Relaxed crystal structures

Cd4(OH)S3Cl (P21/m), relaxed in r2SCAN+rVV10:
{"group": "P2_1/m", "cell": {"a": 4.194, "b": 4.116, "c": 24.901, "beta": 93.6}, "sites": [["H", "2e", 0.4278, 0.25, 0.0297], ["O", "2e", 0.1973, 0.25, 0.0257], ["Cd", "2e", 0.0628, 0.75, 0.0591], ["S", "2e", 0.5961, 0.75, 0.1172], ["Cd", "2e", 0.6318, 0.25, 0.1765], ["S", "2e", 0.152, 0.25, 0.2341], ["Cd", "2e", 0.1727, 0.75, 0.2934], ["S", "2e", 0.6943, 0.75, 0.3509], ["Cd", "2e", 0.7163, 0.25, 0.4095], ["Cl", "2e", 0.2365, 0.25, 0.4637]]}

Cd5(SH)S4Cl (Pmn21), relaxed in r2SCAN+rVV10:
{"group": "Pmn2_1", "cell": {"a": 4.146, "b": 33.279, "c": 4.158}, "sites": [["H", "2a", 0, 0.0225, 0.31], ["S", "2a", 0, 0.0383, 0.0116], ["Cd", "2a", 0.5, 0.0821, 0.069], ["S", "2a", 0.5, 0.1257, 0.5651], ["Cd", "2a", 0, 0.1696, 0.5603], ["S", "2a", 0, 0.2131, 0.0608], ["Cd", "2a", 0.5, 0.257, 0.0613], ["S", "2a", 0.5, 0.3006, 0.5612], ["Cd", "2a", 0, 0.3444, 0.5612], ["S", "2a", 0, 0.3879, 0.0612], ["Cd", "2a", 0.5, 0.4312, 0.0612], ["Cl", "2a", 0.5, 0.4724, 0.5612]]}

Cd5Zn(SH)S5Cl (Pmn21), relaxed in r2SCAN+rVV10:
{"group": "Pmn2_1", "cell": {"a": 4.064, "b": 39.444, "c": 4.059}, "sites": [["H", "2a", 0, 0.0201, 0.312], ["S", "2a", 0, 0.0336, 0.0068], ["Zn", "2a", 0.5, 0.0646, 0.0376], ["S", "2a", 0.5, 0.0953, 0.5367], ["Cd", "2a", 0, 0.1334, 0.5357], ["S", "2a", 0, 0.1716, 0.0359], ["Cd", "2a", 0.5, 0.2096, 0.0361], ["S", "2a", 0.5, 0.2477, 0.5361], ["Cd", "2a", 0, 0.2858, 0.5361], ["S", "2a", 0, 0.3239, 0.0361], ["Cd", "2a", 0.5, 0.362, 0.0361], ["S", "2a", 0.5, 0.4001, 0.5361], ["Cd", "2a", 0, 0.4378, 0.5362], ["Cl", "2a", 0, 0.4741, 0.0362]]}

Cd6Zn(SH)S6Cl (Pmn21), relaxed in r2SCAN+rVV10:
{"group": "Pmn2_1", "cell": {"a": 4.075, "b": 45.256, "c": 4.071}, "sites": [["H", "2a", 0, 0.0175, 0.312], ["S", "2a", 0, 0.0291, 0.0074], ["Zn", "2a", 0.5, 0.056, 0.0376], ["S", "2a", 0.5, 0.0827, 0.5367], ["Cd", "2a", 0, 0.1158, 0.5356], ["S", "2a", 0, 0.1489, 0.0358], ["Cd", "2a", 0.5, 0.1819, 0.036], ["S", "2a", 0.5, 0.215, 0.536], ["Cd", "2a", 0, 0.2481, 0.536], ["S", "2a", 0, 0.2812, 0.036], ["Cd", "2a", 0.5, 0.3142, 0.036], ["S", "2a", 0.5, 0.3473, 0.536], ["Cd", "2a", 0, 0.3804, 0.536], ["S", "2a", 0, 0.4135, 0.036], ["Cd", "2a", 0.5, 0.4462, 0.036], ["Cl", "2a", 0.5, 0.4777, 0.536]]}

Cd6Zn(SH)S6Cl (Pmn21), relaxed in r2SCAN:
{"group": "Pmn2_1", "cell": {"a": 4.094, "b": 45.901, "c": 4.088}, "sites": [["H", "2a", 0, 0.0192, 0.312], ["S", "2a", 0, 0.0309, 0.0102], ["Cd", "2a", 0.5, 0.0636, 0.0701], ["S", "2a", 0.5, 0.0964, 0.5664], ["Zn", "2a", 0, 0.1228, 0.5637], ["S", "2a", 0, 0.1493, 0.0639], ["Cd", "2a", 0.5, 0.1821, 0.0641], ["S", "2a", 0.5, 0.2149, 0.5641], ["Cd", "2a", 0, 0.2476, 0.5641], ["S", "2a", 0, 0.2804, 0.0641], ["Cd", "2a", 0.5, 0.3131, 0.0642], ["S", "2a", 0.5, 0.3459, 0.5642], ["Cd", "2a", 0, 0.3786, 0.5642], ["S", "2a", 0, 0.4113, 0.0642], ["Cd", "2a", 0.5, 0.4437, 0.0642], ["Cl", "2a", 0.5, 0.4749, 0.5642]]}

Cd6Zn(SH)S6Cl (Pm), relaxed in r2SCAN+rVV10:
{"group": "Pm", "cell": {"a": 4.058, "b": 4.083, "c": 22.709, "beta": 89.24}, "sites": [["H", "1a", 0.312, 0, 0.0342], ["S", "1a", 0.0006, 0, 0.0555], ["Cd", "1b", 0.0492, 0.5, 0.1208], ["S", "1b", 0.541, 0.5, 0.1878], ["Zn", "1a", 0.5347, 0, 0.2402], ["S", "1a", 0.0309, 0, 0.2943], ["Cd", "1b", 0.0263, 0.5, 0.3594], ["S", "1b", 0.5213, 0.5, 0.4263], ["Cd", "1a", 0.5165, 0, 0.4913], ["S", "1a", 0.0116, 0, 0.5583], ["Cd", "1b", 0.0068, 0.5, 0.6233], ["S", "1b", 0.5018, 0.5, 0.6902], ["Cd", "1a", 0.4969, 0, 0.7553], ["S", "1a", -0.008, 0, 0.8221], ["Cd", "1b", -0.0119, 0.5, 0.8865], ["Cl", "1b", 0.4833, 0.5, 0.9507]]}

Cd6Zn(SH)S6Cl (Cm), relaxed in r2SCAN+rVV10:
{"group": "Cm", "cell": {"a": 13.808, "b": 8.275, "c": 8.189, "beta": 125.33}, "sites": [["Cd", "2a", 0, 0, 0], ["Cd", "2a", 0.4792, 0, 0.9853], ["Cd", "4b", 0.2264, 0.235, 0.4965], ["Cd", "4b", 0.227, 0.2347, 0.9663], ["Zn", "2a", 0.4982, 0, 0.5073], ["H", "2a", 0.9257, 0, 0.5631], ["S", "2a", 0.3674, 0, 0.1424], ["S", "2a", 0.3668, 0, 0.6107], ["S", "2a", 0.8517, 0, 0.6213], ["S", "4b", 0.0893, 0.2505, 0.5987], ["S", "4b", 0.1135, 0.2557, 0.1209], ["Cl", "2a", 0.8593, 0, 0.114]]}
